Relaxed crystal structures

EuAuAs (P63/mmc), relaxed in r2SCAN:
{"group": "P6_3/mmc", "cell": {"a": 4.46, "c": 8.238}, "sites": [["Eu", "2a", 0, 0, 0], ["Au", "2c", "1/3", "2/3", 0.25], ["As", "2d", "1/3", "2/3", 0.75]]}

EuAuSb (P63/mmc), relaxed in r2SCAN:
{"group": "P6_3/mmc", "cell": {"a": 4.699, "c": 8.453}, "sites": [["Eu", "2a", 0, 0, 0], ["Au", "2c", "1/3", "2/3", 0.25], ["Sb", "2d", "1/3", "2/3", 0.75]]}

LaAuSb (P63/mmc), relaxed in r2SCAN:
{"group": "P6_3/mmc", "cell": {"a": 4.681, "c": 17.15}, "sites": [["La", "2a", 0, 0, 0], ["La", "2b", 0, 0, 0.25], ["Au", "4f", "1/3", "2/3", 0.1619], ["Sb", "4f", "2/3", "1/3", 0.1113]]}

LaAuAs (P63/mmc), relaxed in r2SCAN:
{"group": "P6_3/mmc", "cell": {"a": 4.487, "c": 16.602}, "sites": [["La", "2a", 0, 0, 0], ["La", "2b", 0, 0, 0.25], ["Au", "4f", "1/3", "2/3", 0.1526], ["As", "4f", "2/3", "1/3", 0.1081]]}

AcAuSb (P63/mmc), relaxed in r2SCAN:
{"group": "P6_3/mmc", "cell": {"a": 4.78, "c": 17.793}, "sites": [["Ac", "2a", 0, 0, 0], ["Ac", "2b", 0, 0, 0.25], ["Au", "4f", "1/3", "2/3", 0.161], ["Sb", "4f", "2/3", "1/3", 0.1128]]}

LaAuAs (P4/nmm), relaxed in r2SCAN:
{"group": "P4/nmm", "origin": 2, "cell": {"a": 4.476, "c": 7.328}, "sites": [["Au", "2a", 0.75, 0.25, 0], ["La", "2c", 0.25, 0.25, 0.6984], ["As", "2c", 0.25, 0.25, 0.2817]]}

LaAuAs (Pnma), no spin, relaxed in r2SCAN:
{"group": "Pnma", "cell": {"a": 7.358, "b": 4.292, "c": 8.923}, "sites": [["La", "4c", 0.0146, 0.25, 0.1983], ["Au", "4c", 0.1791, 0.25, 0.5779], ["As", "4c", 0.2699, 0.25, 0.9061]]}

CeAuSb (P63/mmc), relaxed in r2SCAN:
{"group": "P6_3/mmc", "cell": {"a": 4.651, "c": 16.927}, "sites": [["Ce", "2a", 0, 0, 0], ["Ce", "2b", 0, 0, 0.25], ["Au", "4f", "1/3", "2/3", 0.1629], ["Sb", "4f", "2/3", "1/3", 0.1115]]}

YAuSb (P63/mmc), relaxed in r2SCAN:
{"group": "P6_3/mmc", "cell": {"a": 4.531, "c": 16.61}, "sites": [["Y", "2a", 0, 0, 0], ["Y", "2b", 0, 0, 0.25], ["Au", "4f", "1/3", "2/3", 0.1644], ["Sb", "4f", "2/3", "1/3", 0.1067]]}

YbAuAs (P63/mmc), relaxed in r2SCAN:
{"group": "P6_3/mmc", "cell": {"a": 4.418, "c": 7.698}, "sites": [["Yb", "2a", 0, 0, 0], ["Au", "2c", "1/3", "2/3", 0.25], ["As", "2d", "1/3", "2/3", 0.75]]}

YbAuAs (P63mc), no spin, relaxed in r2SCAN:
{"group": "P6_3mc", "cell": {"a": 4.415, "c": 7.678}, "sites": [["Yb", "2a", 0, 0, 0], ["Au", "2b", "1/3", "2/3", 0.2655], ["As", "2b", "1/3", "2/3", 0.7301]]}
